Relaxed structures: Si0.84375Ge0.15625/Si0.90625Ge0.09375 on Si0.90625Ge0.09375(001)

Each layer is strained to the substrate's lattice, and an alloy is one quasirandom cell.

A superlattice of the two layers (Ge11Si85), relaxed in r2SCAN:
96
Lattice="7.7103 0 0 0 7.7103 0 0 0 32.7527" pbc="T T T"
Ge 3.856 0.007 0.686
Si 3.832 3.85 0.662
Si 0.023 3.857 0.676
Si 0 7.709 0.697
Si 1.932 3.852 2.047
Ge 5.778 3.852 2.049
Si 1.907 0.003 2.07
Si 5.803 0.003 2.072
Si 1.925 1.931 3.422
Si 5.785 1.908 3.444
Si 1.949 5.779 3.404
Si 5.761 5.803 3.426
Si 0.004 1.927 4.789
Si 3.851 1.924 4.784
Ge 0.004 5.783 4.796
Si 3.851 5.787 4.79
Si 3.852 0.006 6.15
Si 3.855 3.85 6.143
Si 0.003 0.03 6.17
Si 0 3.826 6.164
Si 1.931 0.012 7.513
Si 5.779 0.012 7.513
Si 1.927 3.844 7.507
Si 5.783 3.844 7.507
Si 1.922 5.784 8.835
Si 5.788 5.78 8.84
Si 1.927 1.928 8.883
Si 5.783 1.932 8.888
Si 3.852 1.948 10.23
Ge 3.852 5.762 10.226
Si 0.003 1.925 10.251
Ge 0.003 5.786 10.25
Si 0.001 0.026 11.644
Ge 3.855 0.03 11.64
Si 0.024 3.83 11.622
Si 3.831 3.827 11.616
Si 1.906 0.011 13.018
Si 5.804 0.012 13.019
Si 1.93 3.842 12.995
Ge 5.78 3.843 12.996
Si 1.949 5.778 14.341
Si 1.924 1.931 14.38
Si 5.787 1.908 14.401
Si 5.761 5.802 14.362
Si 0.004 1.929 15.747
Si 3.852 1.924 15.737
Ge 0.003 5.78 15.734
Si 3.851 5.786 15.725
Si 0.003 0.021 17.115
Si 7.71 3.833 17.119
Si 3.856 3.855 17.087
Si 3.853 7.709 17.091
Si 1.934 0.004 18.452
Si 5.777 0.002 18.456
Si 1.936 3.85 18.455
Si 5.775 3.852 18.459
Si 1.932 1.923 19.811
Si 5.778 1.926 19.818
Si 1.93 5.786 19.799
Si 5.78 5.782 19.814
Si 0.004 1.923 21.162
Si 3.851 1.922 21.176
Si 0.009 5.785 21.159
Si 3.846 5.786 21.164
Si 0.005 0 22.524
Si 0.029 3.853 22.503
Si 3.826 3.859 22.513
Si 3.85 7.704 22.534
Si 1.923 0.003 23.895
Si 1.923 3.852 23.894
Ge 5.787 3.876 23.872
Si 5.787 7.689 23.874
Si 1.905 5.783 25.242
Si 1.927 1.926 25.263
Ge 5.782 1.901 25.285
Si 5.807 5.807 25.262
Si 0.005 5.788 26.628
Ge 3.852 5.787 26.632
Si 0.029 1.923 26.65
Si 3.826 1.924 26.654
Si 3.847 0.021 28.024
Si 3.851 3.835 28.017
Si 0.004 3.859 27.988
Si 0.008 7.707 27.999
Si 5.789 0.003 29.36
Si 1.919 3.858 29.361
Si 5.791 3.853 29.353
Si 1.922 7.708 29.368
Si 1.915 1.929 30.713
Si 5.795 1.932 30.716
Si 1.922 5.783 30.72
Si 5.788 5.779 30.714
Si 3.852 1.949 32.046
Si 0.003 1.925 32.088
Si 0.001 5.785 32.08
Si 3.854 5.764 32.057
